Relaxed crystal structures

(N2Se2S)(CF3SO3) (P21/c), relaxed in r2SCAN+rVV10:
{"group": "P2_1/c", "cell": {"a": 8.482, "b": 10.621, "c": 12.068, "beta": 133.57}, "sites": [["C", "4e", 0.2183, 0.0215, 0.2741], ["N", "4e", 0.2156, 0.5185, 0.1612], ["N", "4e", 0.4213, 0.1934, 0.7873], ["Se", "4e", 0.3669, 0.6032, 0.5479], ["Se", "4e", 0.4422, 0.5915, 0.3362], ["S", "4e", 0.0833, 0.6299, 0.7398], ["S", "4e", 0.2086, 0.1276, 0.6435], ["O", "4e", 0.1385, 0.7081, 0.6723], ["O", "4e", 0.1473, 0.0951, 0.8654], ["O", "4e", 0.1758, 0.6674, 0.8901], ["F", "4e", 0.1311, 0.0733, 0.1406], ["F", "4e", 0.1952, 0.1028, 0.3465], ["F", "4e", 0.4299, 0.4971, 0.8579]]}

Ag6(SO4)(SeO4)F2 (F-43m), relaxed in r2SCAN+rVV10:
{"group": "F-43m", "cell": {"a": 10.037}, "sites": [["Ag", "24f", 0.2527, 0, 0], ["F", "4a", 0, 0, 0], ["F", "4b", 0.5, 0.5, 0.5], ["S", "4c", 0.25, 0.25, 0.25], ["Se", "4d", 0.75, 0.75, 0.75], ["O", "16e", 0.1645, 0.1645, 0.1645], ["O", "16e", 0.845, 0.845, 0.845]]}

AgInOF2 (Pnma), relaxed in r2SCAN+rVV10:
{"group": "Pnma", "cell": {"a": 5.817, "b": 7.667, "c": 6.055}, "sites": [["Ag", "4c", 0.037, 0.25, 1.0291], ["In", "4b", 0, 0, 0.5], ["O", "4c", 0.4548, 0.25, 0.1018], ["F", "8d", 0.2954, 0.0619, 0.7071]]}

In2ONF (Ibca), relaxed in r2SCAN+rVV10:
{"group": "Ibca", "cell": {"a": 10.461, "b": 10.148, "c": 10.345}, "sites": [["In", "8b", 0.25, 0.25, 0.25], ["In", "8c", 0.4729, 0, 0.25], ["In", "8d", 0.25, 0.4409, 0], ["In", "8e", 0, 0.25, 0.4956], ["N", "16f", 0.3804, 0.1468, 0.3664], ["O", "16f", 0.398, 0.3815, 0.1447], ["F", "16f", 0.1627, 0.375, 0.4198]]}

Cd2OF2 (Ibca), relaxed in r2SCAN+rVV10:
{"group": "Ibca", "cell": {"a": 10.809, "b": 10.452, "c": 10.446}, "sites": [["Cd", "8b", 0.25, 0.25, 0.25], ["Cd", "8c", 0.4497, 0, 0.25], ["Cd", "8d", 0.25, 0.4531, 0], ["Cd", "8e", 0, 0.25, 0.5], ["O", "16f", 0.3751, 0.1492, 0.3711], ["F", "16f", 0.3976, 0.3897, 0.1531], ["F", "16f", 0.1529, 0.3739, 0.4138]]}

HgCd3O2F4 (Ibca), relaxed in r2SCAN+rVV10:
{"group": "Ibca", "cell": {"a": 11.154, "b": 10.414, "c": 10.386}, "sites": [["Hg", "8b", 0.25, 0.25, 0.25], ["Cd", "8c", 0.4507, 0, 0.25], ["Cd", "8d", 0.25, 0.4518, 0], ["Cd", "8e", 0, 0.25, 0.5042], ["O", "16f", 0.3695, 0.1551, 0.3635], ["F", "16f", 0.4057, 0.4029, 0.1363], ["F", "16f", 0.1388, 0.3845, 0.43]]}

CdIn3O5F (I212121), relaxed in r2SCAN+rVV10:
{"group": "I2_12_12_1", "cell": {"a": 10.216, "b": 10.218, "c": 10.239}, "sites": [["In", "8d", 0.2389, 0.2484, 0.2397], ["Cd", "4a", 0.4797, 0, 0.25], ["In", "4a", 0.9682, 0, 0.25], ["In", "4b", 0.25, 0.4687, 0], ["In", "4b", 0.25, 0.9747, 0], ["Cd", "4c", 0, 0.25, 0.4491], ["In", "4c", 0, 0.25, 0.9611], ["F", "8d", 0.3857, 0.1697, 0.3811], ["O", "8d", 0.3734, 0.3816, 0.1502], ["O", "8d", 0.1605, 0.3855, 0.3805], ["O", "8d", 0.6001, 0.8471, 0.6163], ["O", "8d", 0.629, 0.6008, 0.8482], ["O", "8d", 0.8468, 0.6151, 0.6122]]}

Na3CdOF3 (P4/mmm), relaxed in r2SCAN+rVV10:
{"group": "P4/mmm", "cell": {"a": 3.221, "c": 9.432}, "sites": [["Cd", "1a", 0, 0, 0], ["O", "1c", 0.5, 0.5, 0], ["F", "2g", 0, 0, 0.2592], ["Na", "2h", 0.5, 0.5, 0.2547], ["Na", "1b", 0, 0, 0.5], ["F", "1d", 0.5, 0.5, 0.5]]}

Cd2ScIn5O10F2 (I212121), relaxed in r2SCAN+rVV10:
{"group": "I2_12_12_1", "cell": {"a": 10.19, "b": 10.163, "c": 10.208}, "sites": [["In", "8d", 0.2381, 0.2457, 0.2392], ["Cd", "4a", 0.4784, 0, 0.25], ["In", "4a", 0.9687, 0, 0.25], ["In", "4b", 0.25, 0.4685, 0], ["Sc", "4b", 0.25, 0.9744, 0], ["Cd", "4c", 0, 0.25, 0.4493], ["In", "4c", 0, 0.25, 0.9605], ["F", "8d", 0.3824, 0.1668, 0.3834], ["O", "8d", 0.3743, 0.38, 0.1517], ["O", "8d", 0.1608, 0.3849, 0.3802], ["O", "8d", 0.601, 0.8466, 0.6156], ["O", "8d", 0.6297, 0.5978, 0.8504], ["O", "8d", 0.8434, 0.6112, 0.6079]]}

TlIn6O9F3 (P1), relaxed in r2SCAN:
{"group": "P1", "cell": {"a": 6.358, "b": 6.339, "c": 6.363, "alpha": 99.49, "beta": 99.38, "gamma": 99.24}, "sites": [["Tl", "1a", 0.4265, 0.7119, 0.9022], ["In", "1a", 0.898, 0.4263, 0.7051], ["In", "1a", 0.7075, 0.9012, 0.4304], ["In", "1a", 0.9943, 0.9959, 0.9945], ["In", "1a", 0.6449, 0.3531, 0.1844], ["In", "1a", 0.1803, 0.645, 0.3528], ["In", "1a", 0.3564, 0.1868, 0.6433], ["F", "1a", 0.3287, 0.144, 0.9927], ["F", "1a", 0.9974, 0.3314, 0.1488], ["F", "1a", 0.1474, 0.9954, 0.3304], ["O", "1a", 0.7019, 0.9711, 0.1031], ["O", "1a", 0.0789, 0.6905, 0.9655], ["O", "1a", 0.958, 0.0923, 0.6968], ["O", "1a", 0.6172, 0.2257, 0.4582], ["O", "1a", 0.4592, 0.6168, 0.2302], ["O", "1a", 0.2166, 0.4544, 0.6111], ["O", "1a", 0.4356, 0.875, 0.6193], ["O", "1a", 0.6277, 0.4239, 0.8723], ["O", "1a", 0.8713, 0.6276, 0.4381]]}

TlIn5GaO9F3 (P1), relaxed in r2SCAN+rVV10:
{"group": "P1", "cell": {"a": 6.246, "b": 6.241, "c": 6.242, "alpha": 98.93, "beta": 98.88, "gamma": 98.99}, "sites": [["Tl", "1a", 0.4281, 0.7187, 0.9011], ["In", "1a", 0.8981, 0.4272, 0.7151], ["In", "1a", 0.7173, 0.902, 0.4308], ["Ga", "1a", 0.9974, 0.9992, 0.9979], ["In", "1a", 0.6474, 0.3442, 0.1816], ["In", "1a", 0.1754, 0.6467, 0.3426], ["In", "1a", 0.3451, 0.1812, 0.646], ["F", "1a", 0.3223, 0.1275, 0.0048], ["F", "1a", 0.0084, 0.3287, 0.1271], ["F", "1a", 0.1308, 0.0046, 0.3269], ["O", "1a", 0.7239, 0.9769, 0.0937], ["O", "1a", 0.0678, 0.7136, 0.9689], ["O", "1a", 0.9633, 0.0819, 0.7178], ["O", "1a", 0.6195, 0.219, 0.461], ["O", "1a", 0.4608, 0.6199, 0.2236], ["O", "1a", 0.2102, 0.4543, 0.611], ["O", "1a", 0.4308, 0.87, 0.6132], ["O", "1a", 0.6193, 0.4191, 0.8689], ["O", "1a", 0.8666, 0.6205, 0.434]]}
